Relaxed structures from a DFT study of Ga(NMe2)3 adsorbed on bare amorphous InGaZnO4

They can include metastable forms and reference structures, such as a clean host or a free molecule. Learned potentials proposed many of the starting structures, and made any amorphous part.

A slab (C6Ga13H24In12N3O51Zn12), relaxed in r2SCAN+rVV10 with the first 49 atoms held:
121
Lattice="10.829 0 0 0.3179 10.7511 0 0 0 35" pbc="T T F"
H 6.159 1.301 5.038
H 9.985 6.903 5
O 6.706 1.677 5.732
H 1.831 8.44 5.737
O 10.09 6.826 5.95
O 8.868 9.608 6.05
H 6.772 5.285 6.134
O 2.513 8.651 6.381
H 3.297 10.146 6.561
Zn 3.717 7.121 6.902
Zn 6.086 3.032 7.03
O 6.423 4.947 6.963
O 2.601 5.678 7.016
In 7.698 0.346 7.124
Zn 0.766 6.134 7.088
Ga 9.493 8.29 7.071
O 3.888 10.652 7.162
O 5.386 7.717 7.442
O 4.489 2.702 8.114
O 0.259 7.92 8.051
O 1.716 3.176 8.243
Zn 1.709 9.127 8.236
Ga 4.83 9.322 8.173
O 7.258 2.042 8.269
In 2.622 1.39 8.402
H 9.552 5.044 8.396
O 10.501 5.272 8.447
O 6.345 10.305 8.376
O 8.415 7.617 8.45
In 3.377 4.463 8.578
In 6.727 6.307 8.645
O 9.246 10.389 8.787
O 0.994 0.127 8.881
O 3.435 8.629 9.243
In 5.629 1.426 9.6
O 8.09 4.944 9.619
O 4.987 5.459 9.582
Ga 10.218 0.599 9.681
O 9.913 2.411 9.734
Zn 8.079 2.971 9.749
In 10.23 7.105 9.838
In 7.68 9.351 9.783
In 0.573 3.853 9.89
O 3.678 0.929 10.12
O 2.184 5.177 10.183
Zn 4.381 7.154 10.381
O 6.287 7.765 10.385
O 6.467 2.804 10.964
Zn 2.419 8.977 10.968
O 6.583 0.094 10.946
O 0.567 8.479 10.938
O 10.424 5.541 11.196
Zn 5.716 4.578 11.292
O 1.526 2.471 11.411
Ga 8.695 4.996 11.431
O 8.765 8.315 11.365
O 10.006 0.331 11.525
Ga 2.953 1.275 11.81
O 3.202 7.296 11.908
Ga 10.213 9.323 12.092
In 2.405 5.34 12.221
O 7.167 5.693 12.169
Ga 7.106 7.541 12.172
O 9.023 3.41 12.309
O 2.87 10.261 12.282
In 6.516 1.268 12.583
O 4.306 4.57 12.631
In 10.694 2.045 12.654
O 4.418 1.678 12.876
O 5.739 8.549 13.071
Zn 3.87 8.559 13.264
O 1.264 4.564 13.762
Ga 4.754 3.263 13.856
O 8.006 7.766 13.946
O 10.738 9.565 13.855
O 7.715 10.673 13.895
O 1.463 1.496 13.993
O 6.592 2.907 13.966
Zn 1.867 10.408 13.999
Ga 8.343 3.358 14.072
O 9.474 1.938 14.399
Ga 6.853 9.161 14.405
Zn 0.937 8.034 14.719
O 2.608 8.781 14.69
Zn 9.106 0.083 14.816
O 8.929 4.902 14.883
Ga 10.827 4.945 15.116
In 2.041 3.029 15.242
Ga 8.728 6.751 15.28
O 10.62 6.763 15.281
O 3.994 3.257 15.466
H 4.396 0.133 15.685
H 6.006 0.813 15.946
H 4.29 8.529 16.117
N 6.215 9.454 16.197
C 5.303 0.058 16.297
O 0.585 3.818 16.369
H 5.647 7.445 16.559
C 5.23 8.445 16.67
O 8.185 7.381 16.84
N 9.297 10.351 16.765
H 10.664 8.732 16.86
H 0.598 10.354 16.922
H 7.889 1.386 17.143
H 9.644 1.588 17.182
C 10.565 9.753 17.238
H 5.029 0.272 17.333
Ga 7.864 9.085 17.346
C 8.824 0.912 17.448
H 5.027 8.611 17.733
H 10.581 9.695 18.332
H 8.813 0.777 18.534
H 6.596 0.495 19.174
N 7.536 9.234 19.154
H 7.907 7.187 19.416
C 6.795 10.324 19.746
H 5.712 10.116 19.823
C 7.379 8.005 19.907
H 6.323 7.706 20.016
H 7.147 10.525 20.768
H 7.786 8.12 20.921

A slab (C6Ga13H24In12N3O51Zn12), relaxed in r2SCAN+rVV10 with the first 49 atoms held:
121
Lattice="10.829 0 0 0.3179 10.7511 0 0 0 35" pbc="T T F"
H 6.159 1.301 5.038
H 9.985 6.903 5
O 6.706 1.677 5.732
H 1.831 8.44 5.737
O 10.09 6.826 5.95
O 8.868 9.608 6.05
H 6.772 5.285 6.134
O 2.513 8.651 6.381
H 3.297 10.146 6.561
Zn 3.717 7.121 6.902
Zn 6.086 3.032 7.03
O 6.423 4.947 6.963
O 2.601 5.678 7.016
In 7.698 0.346 7.124
Zn 0.766 6.134 7.088
Ga 9.493 8.29 7.071
O 3.888 10.652 7.162
O 5.386 7.717 7.442
O 4.489 2.702 8.114
O 0.259 7.92 8.051
O 1.716 3.176 8.243
Zn 1.709 9.127 8.236
Ga 4.83 9.322 8.173
O 7.258 2.042 8.269
In 2.622 1.39 8.402
H 9.552 5.044 8.396
O 10.501 5.272 8.447
O 6.345 10.305 8.376
O 8.415 7.617 8.45
In 3.377 4.463 8.578
In 6.727 6.307 8.645
O 9.246 10.389 8.787
O 0.994 0.127 8.881
O 3.435 8.629 9.243
In 5.629 1.426 9.6
O 8.09 4.944 9.619
O 4.987 5.459 9.582
Ga 10.218 0.599 9.681
O 9.913 2.411 9.734
Zn 8.079 2.971 9.749
In 10.23 7.105 9.838
In 7.68 9.351 9.783
In 0.573 3.853 9.89
O 3.678 0.929 10.12
O 2.184 5.177 10.183
Zn 4.381 7.154 10.381
O 6.287 7.765 10.385
O 6.467 2.804 10.964
Zn 2.419 8.977 10.968
O 6.571 0.093 10.937
O 0.566 8.474 10.94
O 10.425 5.54 11.199
Zn 5.727 4.582 11.29
O 1.523 2.478 11.435
Ga 8.699 4.986 11.434
O 8.763 8.311 11.365
O 10.009 0.323 11.521
Ga 2.949 1.272 11.807
O 3.201 7.298 11.905
Ga 10.209 9.318 12.089
In 2.411 5.345 12.219
O 7.181 5.699 12.181
Ga 7.098 7.552 12.172
O 9.038 3.391 12.303
O 2.853 10.268 12.286
In 6.484 1.265 12.578
O 4.315 4.586 12.622
In 10.697 2.007 12.667
O 4.399 1.698 12.882
O 5.73 8.549 13.058
Zn 3.869 8.515 13.306
O 1.279 4.609 13.789
O 7.722 10.65 13.813
Ga 4.751 3.284 13.856
O 10.729 9.549 13.853
O 1.449 1.487 14.038
O 6.585 2.915 13.956
O 8.002 7.785 13.951
Zn 1.902 10.397 14.03
Ga 8.346 3.301 14.052
O 9.466 1.887 14.41
Ga 6.796 9.204 14.417
Zn 0.894 8.02 14.703
O 2.578 8.735 14.687
Zn 9.061 0.023 14.803
O 8.951 4.85 14.851
Ga 10.844 4.955 15.129
Ga 8.692 6.681 15.17
In 2.047 3.034 15.255
O 10.561 6.779 15.355
O 3.988 3.357 15.462
O 6.295 9.277 16.113
H 5.998 6.766 16.276
O 0.597 3.843 16.395
N 9.17 10.212 16.746
H 6.753 5.273 16.905
N 8.003 7.002 16.944
H 10.754 8.816 16.918
H 7.5 1.079 16.969
C 6.663 6.356 17.036
H 0.432 10.519 17.027
H 9.213 1.529 17.14
Ga 7.647 8.994 17.273
C 10.475 9.803 17.297
C 8.467 0.759 17.368
H 9.01 5.329 17.806
C 8.88 6.403 17.977
H 6.227 6.561 18.017
H 9.863 6.871 17.96
H 10.451 9.745 18.392
H 8.38 0.665 18.456
H 5.245 9.756 18.497
H 8.423 6.548 18.959
N 7.161 9.112 19.054
C 5.928 9.815 19.347
H 5.771 0.132 19.576
H 9.021 8.652 19.921
C 8.101 9.197 20.144
H 5.428 9.371 20.22
H 8.383 10.234 20.403
H 7.676 8.755 21.058

A slab (C6Ga13H24In12N3O51Zn12), relaxed in r2SCAN+rVV10 with the first 49 atoms held:
121
Lattice="10.829 0 0 0.3179 10.7511 0 0 0 35" pbc="T T F"
H 6.159 1.301 5.038
H 9.985 6.903 5
O 6.706 1.677 5.732
H 1.831 8.44 5.737
O 10.09 6.826 5.95
O 8.868 9.608 6.05
H 6.772 5.285 6.134
O 2.513 8.651 6.381
H 3.297 10.146 6.561
Zn 3.717 7.121 6.902
Zn 6.086 3.032 7.03
O 6.423 4.947 6.963
O 2.601 5.678 7.016
In 7.698 0.346 7.124
Zn 0.766 6.134 7.088
Ga 9.493 8.29 7.071
O 3.888 10.652 7.162
O 5.386 7.717 7.442
O 4.489 2.702 8.114
O 0.259 7.92 8.051
O 1.716 3.176 8.243
Zn 1.709 9.127 8.236
Ga 4.83 9.322 8.173
O 7.258 2.042 8.269
In 2.622 1.39 8.402
H 9.552 5.044 8.396
O 10.501 5.272 8.447
O 6.345 10.305 8.376
O 8.415 7.617 8.45
In 3.377 4.463 8.578
In 6.727 6.307 8.645
O 9.246 10.389 8.787
O 0.994 0.127 8.881
O 3.435 8.629 9.243
In 5.629 1.426 9.6
O 8.09 4.944 9.619
O 4.987 5.459 9.582
Ga 10.218 0.599 9.681
O 9.913 2.411 9.734
Zn 8.079 2.971 9.749
In 10.23 7.105 9.838
In 7.68 9.351 9.783
In 0.573 3.853 9.89
O 3.678 0.929 10.12
O 2.184 5.177 10.183
Zn 4.381 7.154 10.381
O 6.287 7.765 10.385
O 6.467 2.804 10.964
Zn 2.419 8.977 10.968
O 6.554 0.077 10.95
O 0.562 8.51 10.871
O 10.42 5.544 11.2
Zn 5.724 4.58 11.289
O 1.523 2.425 11.376
Ga 8.698 4.985 11.435
O 8.741 8.313 11.398
O 9.948 0.35 11.497
Ga 2.96 1.257 11.82
O 3.214 7.306 11.93
Ga 10.219 9.332 12.04
In 2.43 5.358 12.217
O 7.174 5.696 12.18
Ga 7.051 7.544 12.186
O 9.035 3.378 12.293
O 2.907 10.235 12.291
In 6.523 1.278 12.568
In 10.716 2.006 12.644
O 4.333 4.589 12.644
O 4.431 1.689 12.879
O 5.665 8.524 13.168
Zn 3.742 8.492 13.421
O 1.301 4.481 13.695
O 10.807 9.685 13.721
Ga 4.779 3.27 13.856
O 7.745 10.685 13.864
O 1.517 1.496 13.96
O 6.618 2.907 13.973
O 7.923 7.732 14.006
Zn 1.912 10.396 14.002
Ga 8.383 3.307 14.056
O 9.511 1.903 14.429
Ga 6.851 9.215 14.397
Zn 9.17 0.048 14.787
O 9.027 4.841 14.828
O 2.476 8.8 14.863
Ga 10.948 4.979 15.047
Ga 8.831 6.68 15.13
In 2.077 3.002 15.231
O 10.668 6.78 15.158
Zn 0.558 8.511 15.22
O 4.032 3.265 15.476
H 5.277 0.667 16.093
O 9.672 9.41 16.14
H 7.028 0.719 16.31
N 6.531 9.497 16.29
O 0.699 3.925 16.37
H 6.332 6.206 16.37
H 5.225 7.819 16.433
H 4.406 9.37 16.376
C 6.119 0.197 16.611
C 5.286 8.851 16.771
N 8.255 6.883 16.988
H 7.317 5.002 17.191
C 7.04 6.06 17.186
Ga 8.278 8.885 17.193
H 5.982 0.317 17.689
H 9.561 5.343 17.688
H 10.212 6.988 17.807
C 9.311 6.385 17.911
H 5.241 8.869 17.864
H 6.543 6.292 18.131
H 9.431 0.16 18.512
H 8.96 6.46 18.943
N 8.351 9.415 18.95
C 9.016 10.657 19.28
H 7.998 0.755 19.375
H 6.903 8.077 19.669
C 7.362 9.035 19.927
H 6.548 9.774 20.039
H 9.547 10.572 20.238
H 7.819 8.919 20.921
